Relaxed structures from a DFT study of PF2 adsorbed on Rh(111)

They can include metastable forms and reference structures, such as a clean host or a free molecule. Learned potentials proposed many of the starting structures, and made any amorphous part.

A slab (F2PRh64), relaxed in rev-vdW-DF2 with the first 32 atoms held:
67
Lattice="10.7803 0 0 -5.3901 9.336 0 0 0 25" pbc="T T F"
Rh 0 1.556 6
Rh 2.695 1.556 6
Rh 5.39 1.556 6
Rh 8.085 1.556 6
Rh -1.347 3.89 6
Rh 1.347 3.89 6
Rh 4.043 3.89 6
Rh 6.738 3.89 6
Rh -2.695 6.224 6
Rh 0 6.224 6
Rh 2.695 6.224 6
Rh 5.39 6.224 6
Rh -4.043 8.558 6
Rh -1.348 8.558 6
Rh 1.348 8.558 6
Rh 4.043 8.558 6
Rh 1.347 0.778 8.2
Rh 4.043 0.778 8.2
Rh 6.738 0.778 8.2
Rh 9.433 0.778 8.2
Rh 0 3.112 8.2
Rh 2.695 3.112 8.2
Rh 5.39 3.112 8.2
Rh 8.085 3.112 8.2
Rh -1.347 5.446 8.2
Rh 1.347 5.446 8.2
Rh 4.043 5.446 8.2
Rh 6.738 5.446 8.2
Rh -2.695 7.78 8.2
Rh 0 7.78 8.2
Rh 2.695 7.78 8.2
Rh 5.39 7.78 8.2
Rh -0.005 0.007 10.366
Rh 2.689 0.011 10.364
Rh 5.383 0.006 10.367
Rh 8.08 0.003 10.362
Rh -1.349 2.338 10.365
Rh 1.347 2.345 10.374
Rh 4.034 2.344 10.371
Rh 6.729 2.339 10.365
Rh 0.002 4.669 10.373
Rh 2.688 4.667 10.372
Rh 5.377 4.667 10.373
Rh 8.08 4.67 10.373
Rh -1.349 6.998 10.365
Rh 1.347 6.996 10.364
Rh 4.035 6.995 10.368
Rh 6.73 6.998 10.365
Rh -0.023 1.547 12.534
Rh 2.688 1.526 12.53
Rh 5.396 1.545 12.536
Rh 8.077 1.556 12.527
Rh -1.363 3.89 12.537
Rh 6.736 3.892 12.538
Rh -2.704 6.23 12.532
Rh -0.024 6.24 12.529
Rh 5.394 6.236 12.527
Rh 2.683 6.269 12.537
Rh -4.049 8.56 12.528
Rh -1.357 8.563 12.528
Rh 1.339 8.561 12.526
Rh 4.037 8.562 12.529
Rh 1.287 3.89 12.655
Rh 4.085 3.887 12.651
P 2.687 3.906 14.344
F 2.688 2.75 15.446
F 2.691 5.092 15.416

A slab (F2PRh64), relaxed in rev-vdW-DF2 with the first 32 atoms held:
67
Lattice="10.7803 0 0 -5.3901 9.336 0 0 0 25" pbc="T T F"
Rh 0 1.556 6
Rh 2.695 1.556 6
Rh 5.39 1.556 6
Rh 8.085 1.556 6
Rh -1.347 3.89 6
Rh 1.347 3.89 6
Rh 4.043 3.89 6
Rh 6.738 3.89 6
Rh -2.695 6.224 6
Rh 0 6.224 6
Rh 2.695 6.224 6
Rh 5.39 6.224 6
Rh -4.043 8.558 6
Rh -1.348 8.558 6
Rh 1.348 8.558 6
Rh 4.043 8.558 6
Rh 1.347 0.778 8.2
Rh 4.043 0.778 8.2
Rh 6.738 0.778 8.2
Rh 9.433 0.778 8.2
Rh 0 3.112 8.2
Rh 2.695 3.112 8.2
Rh 5.39 3.112 8.2
Rh 8.085 3.112 8.2
Rh -1.347 5.446 8.2
Rh 1.347 5.446 8.2
Rh 4.043 5.446 8.2
Rh 6.738 5.446 8.2
Rh -2.695 7.78 8.2
Rh 0 7.78 8.2
Rh 2.695 7.78 8.2
Rh 5.39 7.78 8.2
Rh 2.692 0.005 10.366
Rh 5.386 0.012 10.375
Rh 8.072 0.01 10.366
Rh 10.774 0.004 10.362
Rh 1.345 2.337 10.366
Rh 4.046 2.337 10.373
Rh 6.728 2.339 10.371
Rh 9.417 2.34 10.366
Rh -0.012 4.673 10.365
Rh 2.698 4.666 10.363
Rh 5.389 4.664 10.373
Rh 8.073 4.665 10.376
Rh -1.356 7.006 10.37
Rh 1.337 7.01 10.365
Rh 4.039 7.003 10.366
Rh 6.732 7.001 10.366
Rh 8.114 1.54 12.54
Rh -0.009 1.566 12.527
Rh 2.664 1.556 12.535
Rh -1.344 3.901 12.53
Rh 1.334 3.896 12.528
Rh 3.995 3.917 12.534
Rh -2.705 6.236 12.536
Rh -0.009 6.229 12.53
Rh 2.683 6.233 12.528
Rh 5.374 6.25 12.536
Rh 1.34 8.549 12.53
Rh -4.056 8.565 12.526
Rh -1.363 8.561 12.536
Rh 4.029 8.562 12.527
Rh 5.353 1.524 12.648
Rh 6.746 3.938 12.649
P 6.037 2.737 14.345
F 7.055 2.151 15.428
F 5.025 3.319 15.435

A slab (F2PRh64), relaxed in rev-vdW-DF2 with the first 32 atoms held:
67
Lattice="10.7803 0 0 -5.3901 9.336 0 0 0 25" pbc="T T F"
Rh 0 1.556 6
Rh 2.695 1.556 6
Rh 5.39 1.556 6
Rh 8.085 1.556 6
Rh -1.347 3.89 6
Rh 1.347 3.89 6
Rh 4.043 3.89 6
Rh 6.738 3.89 6
Rh -2.695 6.224 6
Rh 0 6.224 6
Rh 2.695 6.224 6
Rh 5.39 6.224 6
Rh -4.043 8.558 6
Rh -1.348 8.558 6
Rh 1.348 8.558 6
Rh 4.043 8.558 6
Rh 1.347 0.778 8.2
Rh 4.043 0.778 8.2
Rh 6.738 0.778 8.2
Rh 9.433 0.778 8.2
Rh 0 3.112 8.2
Rh 2.695 3.112 8.2
Rh 5.39 3.112 8.2
Rh 8.085 3.112 8.2
Rh -1.347 5.446 8.2
Rh 1.347 5.446 8.2
Rh 4.043 5.446 8.2
Rh 6.738 5.446 8.2
Rh -2.695 7.78 8.2
Rh 0 7.78 8.2
Rh 2.695 7.78 8.2
Rh 5.39 7.78 8.2
Rh 0 0.011 10.374
Rh 2.687 0.01 10.37
Rh 5.382 0.005 10.365
Rh 8.084 0.004 10.365
Rh -1.345 2.334 10.374
Rh 1.341 2.332 10.371
Rh 4.029 2.332 10.374
Rh 6.733 2.335 10.373
Rh 0 4.662 10.364
Rh 2.688 4.661 10.368
Rh 5.382 4.664 10.365
Rh 8.083 4.665 10.365
Rh -4.049 7.013 10.364
Rh -1.354 7.008 10.367
Rh 1.342 7.005 10.362
Rh 4.037 7.009 10.366
Rh 5.389 1.558 12.538
Rh 8.07 1.556 12.537
Rh -1.371 3.906 12.53
Rh 1.336 3.935 12.537
Rh 4.046 3.902 12.528
Rh 6.729 3.896 12.532
Rh -2.705 6.229 12.528
Rh -0.008 6.227 12.526
Rh 2.689 6.228 12.528
Rh 5.385 6.226 12.528
Rh -4.049 8.528 12.53
Rh -1.342 8.547 12.536
Rh 4.019 8.549 12.534
Rh 1.34 8.557 12.527
Rh -0.06 1.556 12.655
Rh 2.738 1.554 12.651
P 1.339 1.568 14.345
F 1.338 0.411 15.446
F 1.341 2.752 15.418
